Relaxed structures: K(110) on Ti-ended Ti2AlN(0001) (211 MAX structure)

The metal film is strained to fit the substrate, and the learned potential PET-MAD placed it. DFT then relaxed the substrate's upper half and the film's two nearest planes, with the rest of the film rigid.

The strained film alone (24 K atoms), relaxed in r2SCAN+rVV10:
24
Lattice="-8.9128 0 0 4.4564 -12.8645 0 0 0 37.2209" pbc="T T F"
K 0.049 -10.045 20.226
K -4.457 -9.747 20.21
K -1.453 -5.758 20.227
K -5.96 -5.47 20.228
K -2.959 -1.481 20.212
K -7.461 -1.186 20.237
K 2.943 -12.04 24
K 1.46 -7.752 24.031
K -0.037 -3.467 24.039
K -1.514 -12.04 24.154
K -2.999 -7.753 24.152
K -4.493 -3.463 24.152
K -4.493 -9.913 27.991
K -0.037 -9.913 27.991
K -5.979 -5.625 27.991
K -1.522 -5.625 27.991
K -7.464 -1.336 27.991
K -3.008 -1.336 27.991
K -1.522 -12.057 31.74
K 2.934 -12.057 31.74
K -3.008 -7.769 31.74
K 1.449 -7.769 31.74
K -4.493 -3.481 31.74
K -0.037 -3.481 31.74

The substrate's slab alone (30 Al, 30 N and 60 Ti atoms), relaxed in r2SCAN+rVV10:
120
Lattice="-8.9128 0 0 4.4564 -12.8645 0 0 0 37.2209" pbc="T T F"
Al -4.456 -11.149 5.5
Al -1.485 -11.149 5.5
Al 1.486 -11.149 5.5
Al -2.971 -8.576 5.5
Al 0 -8.576 5.5
Al 2.971 -8.576 5.5
Al -4.456 -6.003 5.5
Al -1.485 -6.003 5.5
Al 1.486 -6.003 5.5
Al -5.942 -3.431 5.5
Al -2.971 -3.431 5.5
Al 0 -3.431 5.5
Al -7.427 -0.858 5.5
Al -4.456 -0.858 5.5
Al -1.485 -0.858 5.5
Ti -2.971 -12.007 7.725
Ti 0 -12.007 7.725
Ti 2.971 -12.007 7.725
Ti -4.456 -9.434 7.725
Ti -1.485 -9.434 7.725
Ti 1.486 -9.434 7.725
Ti -5.942 -6.861 7.725
Ti -2.971 -6.861 7.725
Ti 0 -6.861 7.725
Ti -4.456 -4.288 7.725
Ti -1.485 -4.288 7.725
Ti 1.486 -4.288 7.725
Ti -5.942 -1.715 7.725
Ti -2.971 -1.715 7.725
Ti 0 -1.715 7.725
N -2.971 -10.292 8.906
N 0 -10.292 8.906
N 2.971 -10.292 8.906
N -4.456 -7.719 8.906
N -1.485 -7.719 8.906
N 1.486 -7.719 8.906
N -5.942 -5.146 8.906
N -2.971 -5.146 8.906
N 0 -5.146 8.906
N -7.427 -2.573 8.906
N -4.456 -2.573 8.906
N -1.485 -2.573 8.906
N -5.942 0 8.906
N -2.971 0 8.906
N 0 0 8.906
Ti -4.456 -11.149 10.068
Ti -1.485 -11.149 10.068
Ti 1.486 -11.149 10.068
Ti -2.971 -8.576 10.068
Ti 0 -8.576 10.068
Ti 2.971 -8.576 10.068
Ti -4.456 -6.003 10.068
Ti -1.485 -6.003 10.068
Ti 1.486 -6.003 10.068
Ti -5.942 -3.43 10.068
Ti -2.971 -3.43 10.068
Ti 0 -3.43 10.068
Ti -7.427 -0.858 10.068
Ti -4.456 -0.858 10.068
Ti -1.486 -0.858 10.068
Al -2.971 -12.007 12.303
Al 0 -12.007 12.303
Al 2.971 -12.007 12.303
Al -4.456 -9.434 12.303
Al -1.485 -9.434 12.303
Al 1.486 -9.434 12.303
Al -5.942 -6.861 12.303
Al -2.971 -6.861 12.303
Al 0 -6.861 12.303
Al -4.456 -4.288 12.303
Al -1.485 -4.288 12.303
Al 1.486 -4.288 12.303
Al -5.942 -1.715 12.303
Al -2.971 -1.715 12.303
Al 0 -1.715 12.303
Ti -4.458 -11.151 14.547
Ti -1.487 -11.151 14.547
Ti 1.484 -11.151 14.547
Ti -2.973 -8.578 14.547
Ti -0.002 -8.578 14.547
Ti 2.969 -8.578 14.547
Ti -4.458 -6.005 14.547
Ti -1.487 -6.005 14.547
Ti 1.484 -6.005 14.547
Ti -5.944 -3.432 14.547
Ti -2.973 -3.432 14.547
Ti -0.002 -3.432 14.547
Ti -7.429 -0.859 14.547
Ti -4.458 -0.859 14.547
Ti -1.487 -0.859 14.547
N -2.973 -10.293 15.709
N -0.002 -10.293 15.709
N 2.969 -10.293 15.709
N -4.459 -7.721 15.709
N -1.488 -7.721 15.709
N 1.483 -7.721 15.709
N -5.944 -5.148 15.709
N -2.973 -5.148 15.709
N -0.002 -5.148 15.709
N -7.43 -2.575 15.709
N -4.459 -2.575 15.709
N -1.488 -2.575 15.709
N -5.944 -0.002 15.709
N -2.973 -0.002 15.709
N -0.002 -0.002 15.709
Ti -2.973 -12.009 16.838
Ti -0.002 -12.009 16.838
Ti 2.969 -12.009 16.838
Ti -4.458 -9.436 16.838
Ti -1.487 -9.436 16.838
Ti 1.484 -9.436 16.838
Ti -5.944 -6.863 16.838
Ti -2.973 -6.863 16.838
Ti -0.002 -6.863 16.838
Ti -4.458 -4.29 16.838
Ti -1.487 -4.29 16.838
Ti 1.484 -4.29 16.838
Ti -5.944 -1.717 16.838
Ti -2.973 -1.717 16.838
Ti -0.002 -1.717 16.838

The strained film alone (24 K atoms), relaxed in r2SCAN+rVV10:
24
Lattice="-8.9128 0 0 4.4564 -12.8645 0 0 0 37.2209" pbc="T T F"
K -4.47 -9.903 19.039
K -0.014 -9.903 19.039
K -5.955 -5.615 19.039
K -1.499 -5.615 19.039
K -7.441 -1.327 19.039
K -2.985 -1.327 19.039
K -1.508 -12.043 22.896
K 2.948 -12.043 22.896
K -2.993 -7.755 22.896
K 1.463 -7.755 22.896
K -4.479 -3.467 22.896
K -0.022 -3.467 22.896
K -4.475 -9.903 26.602
K -0.018 -9.903 26.602
K -5.96 -5.615 26.602
K -1.504 -5.615 26.602
K -7.446 -1.327 26.602
K -2.989 -1.327 26.602
K -1.504 -12.047 30.351
K 2.952 -12.047 30.351
K -2.989 -7.759 30.351
K 1.467 -7.759 30.351
K -4.475 -3.471 30.351
K -0.018 -3.471 30.351
